Relaxed point defects in Bi3NbO7 (C2221)

Each is one defect in a periodic cell, named by the atoms that it adds and removes. Nearby atoms may have rearranged, and its site needn't be the most stable one. Unless it was free, the lattice is the bulk crystal's, which may come from another functional.

One Bi vacancy (Bi17Nb6O42, net moment 1 μB), relaxed in r2SCAN:
65
Lattice="3.9405 -5.4571 -7.6116 3.9405 5.4571 -7.6116 0 0 22.8347" pbc="T T T"
Bi 7.377 0.004 -11.377
Bi 5.871 -2.668 -9.464
O 5.037 1.596 -7.969
Nb 3.957 0.03 -7.638
O 3.959 -4.009 -7.166
O 5.339 -1.268 -7.245
O 3.924 0.656 -5.676
O 4.016 3.891 -5.324
O 2.771 -1.434 -4.147
O 5.567 -1.195 -4.099
Bi 7.489 -0.143 -3.931
Nb 3.932 0.027 -3.867
O 5.564 1.328 -3.492
O 2.628 1.412 -3.397
O 3.633 4.078 -2.181
Bi 5.795 -2.711 -1.867
Bi 2.001 -2.575 -1.898
O 3.951 -3.967 -1.784
O 4.005 -0.422 -1.845
O 5.743 1.268 -0.269
O 3.031 1.826 -0.255
Nb 4.079 -0.011 0.002
O 5.436 -1.311 0.428
O 2.627 -1.14 0.438
O 4.016 -4.07 1.697
Bi 2.142 2.599 1.702
Bi 1.911 -2.634 1.88
Bi 5.904 2.637 1.885
O 3.992 0.728 1.975
O 3.859 3.834 1.995
O 2.936 -1.49 3.477
O 5.671 -1.153 3.499
Bi 7.606 -0.2 3.753
Nb 3.953 0.103 3.81
O 5.528 1.324 4.222
O 2.574 1.322 4.258
O 4.045 3.874 5.394
Bi 2.082 -2.747 5.683
O 3.953 -3.771 5.782
Bi 5.887 -2.589 5.812
O 4.025 -0.5 5.799
O 4.931 1.728 7.342
O 2.26 1.285 7.358
Bi 4.092 -5.178 7.559
Nb 3.989 0.013 7.636
Bi 0.384 0.085 7.597
O 2.418 -1.19 8.045
O 5.293 -1.239 8.121
O 3.953 -3.95 9.323
Bi 5.815 2.693 9.364
O 3.906 0.756 9.593
Bi 2.056 2.632 9.561
O 4.063 3.902 9.682
O 2.717 -1.393 11.068
O 5.515 -1.163 11.109
Nb 3.83 0.11 11.432
O 5.459 1.302 11.883
O 2.49 1.404 11.851
O 3.99 3.751 12.836
Bi 1.96 -2.588 13.327
O 3.908 -0.504 13.362
O 3.922 -4.214 14.368
O 2.258 1.283 14.939
O 2.42 -1.251 15.578
Bi 2.158 2.744 17.225
